Relaxed surfaces of KNb4O6 (P4/mmm)

Miller indices refer to the conventional cell with roughly a = 4.1 Å, c = 8.3 Å. A slab's termination, or an adsorbate's site, needn't be the most stable one. Unless it was free, the lattice is the bulk crystal's, which may come from another functional.

A (001) slab (2 K, 8 Nb and 12 O atoms), relaxed in r2SCAN with the first 11 atoms held:
22
Lattice="4.1477 0 0 0 4.1477 0 0 0 30.0682" pbc="T T F"
O 0 0 11.905
Nb 2.074 0 11.905
Nb 0 2.074 11.905
O 2.074 0 14.01
O 0 2.074 14.01
Nb 2.074 2.074 14.038
K 0 0 16.03
O 2.074 2.074 16.03
Nb 2.074 2.074 18.022
O 2.074 0 18.051
O 0 2.074 18.051
K 0 0 7.697
O 2.074 2.074 7.756
Nb 2.074 2.074 9.593
O 2.074 0 9.767
O 0 2.074 9.767
O 0 0 20.117
Nb 2.074 0 20.168
Nb 0 2.074 20.168
Nb 2.074 2.074 22.135
O 2.074 0 22.24
O 0 2.074 22.24

A (001) slab (4 K, 16 Nb and 24 O atoms), relaxed in r2SCAN:
44
Lattice="5.8657 0 0 0 5.8657 0 0 0 32.0603" pbc="T T F"
O 2.933 0 7.7
K 0 0 7.842
Nb 2.933 0 9.472
O 1.465 1.424 9.803
O 4.401 1.424 9.803
O 1.465 4.442 9.803
O 4.401 4.442 9.803
Nb 0 2.933 9.93
O 0 0 11.901
Nb 1.432 1.501 11.924
Nb 4.434 1.501 11.924
O 2.933 2.933 11.883
Nb 1.432 4.364 11.924
Nb 4.434 4.364 11.924
O 1.471 1.462 14.006
O 4.395 1.462 14.006
Nb 0 2.933 14.009
O 1.471 4.403 14.006
O 4.395 4.403 14.006
Nb 2.933 0 14.058
K 0 0 16.03
O 2.933 0 16.016
O 0 2.933 16.044
K 2.933 2.933 16.03
Nb 0 2.933 18.002
Nb 2.933 0 18.051
O 1.462 1.471 18.055
O 4.404 1.471 18.055
O 1.462 4.395 18.055
O 4.404 4.395 18.055
Nb 1.501 1.431 20.137
Nb 4.365 1.431 20.137
Nb 1.501 4.434 20.137
Nb 4.365 4.434 20.137
O 0 0 20.177
O 2.933 2.933 20.159
Nb 2.933 0 22.13
O 1.468 1.509 22.258
O 4.398 1.509 22.258
O 1.468 4.357 22.258
O 4.398 4.357 22.258
Nb 0 2.933 22.588
K 2.933 2.933 24.219
O 0 2.933 24.361
